Relaxed structures: I4/mmm SnF4(001) on Pn-3m Cu2O(110)

3 cells of SnF4(001) on 2 of Cu2O(110), with [100] along [001]; the film is strained by +4.3% and −1.7% in the plane and +0.2% along its normal. The learned potential PET-MAD placed the film on the substrate, for up to three pairs of terminations. DFT then relaxed up to 6 Å on each side of the interface, with the rest of the substrate held and the rest of the film rigid, and the same atoms of each slab alone.

The interface (64 Cu, 60 F, 32 O and 15 Sn atoms), relaxed in r2SCAN+rVV10:
171
Lattice="4.2398 0 0 0 11.9919 0 0 0 57.6" pbc="T T F"
Cu 1.817 3.002 7.168
Cu 1.817 8.998 7.168
O 2.245 0.005 7.85
O 0.049 3.002 7.821
O 2.245 6.001 7.85
O 0.049 8.998 7.821
Cu 3.363 1.411 7.979
Cu 3.365 4.595 7.983
Cu 3.363 7.407 7.979
Cu 3.365 10.591 7.983
Cu 1.143 0.005 9.297
Cu 1.143 6.001 9.297
Cu 0.923 2.997 9.484
Cu 0.923 8.993 9.484
O 0.05 0.005 10.797
Cu 3.24 1.518 10.84
Cu 3.244 4.486 10.835
O 0.05 6.001 10.797
Cu 3.24 7.514 10.84
Cu 3.244 10.482 10.835
O 2.153 3.004 10.864
O 2.153 9 10.864
Cu 1.06 0 12.319
Cu 1.06 2.998 12.319
Cu 1.06 5.996 12.319
Cu 1.06 8.994 12.319
O 2.12 0 13.818
Cu 3.18 1.499 13.818
O 0 2.998 13.818
Cu 3.18 4.497 13.818
O 2.12 5.996 13.818
Cu 3.18 7.495 13.818
O 0 8.994 13.818
Cu 3.18 10.493 13.818
Cu 1.06 0 15.317
Cu 1.06 2.998 15.317
Cu 1.06 5.996 15.317
Cu 1.06 8.994 15.317
O 0 0 16.816
Cu 3.18 1.499 16.816
O 2.12 2.998 16.816
Cu 3.18 4.497 16.816
O 0 5.996 16.816
Cu 3.18 7.495 16.816
O 2.12 8.994 16.816
Cu 3.18 10.493 16.816
Cu 1.06 0 18.315
Cu 1.06 2.998 18.315
Cu 1.06 5.996 18.315
Cu 1.06 8.994 18.315
O 2.12 0 19.814
Cu 3.18 1.499 19.814
O 0 2.998 19.814
Cu 3.18 4.497 19.814
O 2.12 5.996 19.814
Cu 3.18 7.495 19.814
O 0 8.994 19.814
Cu 3.18 10.493 19.814
Cu 1.06 0 21.313
Cu 1.06 2.998 21.313
Cu 1.06 5.996 21.313
Cu 1.06 8.994 21.313
O 0 0 22.812
Cu 3.18 1.499 22.812
O 2.12 2.998 22.812
Cu 3.18 4.497 22.812
O 0 5.996 22.812
Cu 3.18 7.495 22.812
O 2.12 8.994 22.812
Cu 3.18 10.493 22.812
Cu 1.06 0 24.311
Cu 1.06 2.998 24.311
Cu 1.06 5.996 24.311
Cu 1.06 8.994 24.311
O 2.19 0.002 25.739
Cu 3.223 1.522 25.767
O 0.012 3.042 25.804
Cu 3.165 4.52 25.825
O 2.071 5.995 25.832
Cu 3.168 7.47 25.823
O 0.013 8.952 25.804
Cu 3.224 10.474 25.768
Cu 1.01 0.013 27.151
Cu 1.052 3.056 27.331
Cu 1.086 8.938 27.308
Cu 1.036 5.968 27.368
O 4.116 0.021 28.599
Cu 3.082 1.552 28.576
Cu 3.113 10.462 28.559
Cu 3.158 4.5 28.723
Cu 3.229 7.489 28.663
O 2.089 3.038 28.802
O 2.156 8.947 28.759
O 0.019 5.973 28.909
Cu 1.292 11.99 29.758
Cu 1.529 6.18 30.009
F 2.555 11.957 31.119
F 2.272 4.538 31.321
F 2.397 7.434 31.342
F 2.373 2.047 32.782
F 2.414 9.912 32.835
F 0.383 11.977 32.982
F 0.195 3.99 33.053
F 0.274 7.956 33.076
Sn 2.31 3.997 33.192
Sn 2.399 7.958 33.248
Sn 2.513 11.98 33.196
F 2.358 5.973 33.527
F 0.233 1.952 35.092
F 2.331 3.808 35.079
F 0.239 5.971 35.105
F 2.377 8.11 35.141
F 0.243 9.986 35.091
F 2.401 11.977 35.121
Sn 0.241 1.975 36.994
F 2.361 1.976 36.993
F 0.241 3.973 36.994
Sn 0.241 5.972 36.994
F 2.361 5.973 36.993
F 0.241 7.97 36.994
Sn 0.241 9.969 36.994
F 2.361 9.971 36.993
F 0.241 11.968 36.994
F 0.24 1.973 38.891
F 2.36 3.972 38.907
F 0.24 5.971 38.891
F 2.36 7.97 38.907
F 0.24 9.968 38.891
F 2.36 11.967 38.907
F 2.361 1.974 40.803
F 0.241 3.975 40.802
Sn 2.361 3.973 40.803
F 2.361 5.972 40.803
F 0.241 7.972 40.802
Sn 2.361 7.971 40.803
F 2.361 9.969 40.803
F 0.241 11.97 40.802
Sn 2.361 11.968 40.803
F 0.24 1.974 42.716
F 2.36 3.972 42.7
F 0.24 5.971 42.716
F 2.36 7.969 42.7
F 0.24 9.968 42.716
F 2.36 11.967 42.7
Sn 0.241 1.975 44.612
F 2.361 1.976 44.611
F 0.241 3.973 44.613
Sn 0.241 5.972 44.612
F 2.361 5.973 44.611
F 0.241 7.97 44.613
Sn 0.241 9.969 44.612
F 2.361 9.971 44.611
F 0.241 11.968 44.613
F 0.239 1.975 46.5
F 0.239 5.972 46.5
F 0.239 9.97 46.5
F 2.358 3.977 46.649
F 2.358 7.975 46.649
F 2.358 11.972 46.649
F 2.357 1.975 48.535
Sn 2.358 3.973 48.536
F 2.357 5.973 48.535
Sn 2.358 7.97 48.536
F 2.357 9.97 48.535
Sn 2.358 11.967 48.536
F 0.236 3.969 48.561
F 0.236 7.967 48.561
F 0.236 11.964 48.561
F 2.351 3.978 50.411
F 2.351 7.975 50.411
F 2.351 11.973 50.411

The strained slab of I4/mmm SnF4(001) alone (60 F and 15 Sn atoms), relaxed in r2SCAN+rVV10:
75
Lattice="4.2398 0 0 0 11.9919 0 0 0 33.6" pbc="T T F"
F 2.363 3.966 7.295
F 2.361 7.979 7.298
F 2.365 11.97 7.28
F 0.243 3.973 9.136
F 0.239 7.972 9.136
F 0.241 11.972 9.121
Sn 2.361 11.969 9.15
F 2.364 1.974 9.162
Sn 2.363 3.974 9.165
F 2.363 5.972 9.159
Sn 2.359 7.97 9.165
F 2.361 9.97 9.162
F 2.364 3.974 11.049
F 2.363 11.97 11.036
F 0.244 1.978 11.109
F 0.244 5.969 11.109
F 2.36 7.968 11.052
F 0.246 9.972 11.108
Sn 0.245 1.976 12.994
F 2.365 1.977 12.993
F 0.245 3.974 12.994
Sn 0.245 5.973 12.994
F 2.365 5.975 12.993
F 0.245 7.972 12.994
Sn 0.245 9.97 12.994
F 2.365 9.972 12.993
F 0.245 11.969 12.994
F 0.244 1.975 14.891
F 2.364 3.974 14.906
F 0.244 5.972 14.891
F 2.364 7.971 14.906
F 0.244 9.969 14.891
F 2.364 11.968 14.906
F 2.365 1.976 16.803
F 0.245 3.976 16.802
Sn 2.365 3.974 16.803
F 2.365 5.973 16.803
F 0.245 7.973 16.802
Sn 2.365 7.972 16.803
F 2.365 9.97 16.803
F 0.245 11.971 16.802
Sn 2.365 11.969 16.803
F 0.244 1.975 18.716
F 2.364 3.973 18.7
F 0.244 5.972 18.716
F 2.364 7.971 18.7
F 0.244 9.97 18.716
F 2.364 11.968 18.7
Sn 0.245 1.976 20.613
F 2.365 1.977 20.611
F 0.245 3.974 20.613
Sn 0.245 5.973 20.613
F 2.365 5.975 20.611
F 0.245 7.972 20.613
Sn 0.245 9.97 20.613
F 2.365 9.972 20.611
F 0.245 11.969 20.613
F 0.243 1.976 22.5
F 0.243 5.974 22.5
F 0.243 9.971 22.5
F 2.362 3.979 22.649
F 2.362 7.976 22.649
F 2.362 11.973 22.649
F 2.361 1.976 24.535
Sn 2.361 3.974 24.536
F 2.361 5.974 24.535
Sn 2.361 7.971 24.536
F 2.361 9.971 24.535
Sn 2.361 11.969 24.536
F 0.24 3.97 24.561
F 0.24 7.968 24.561
F 0.24 11.965 24.561
F 2.354 3.979 26.411
F 2.354 7.976 26.411
F 2.354 11.974 26.411
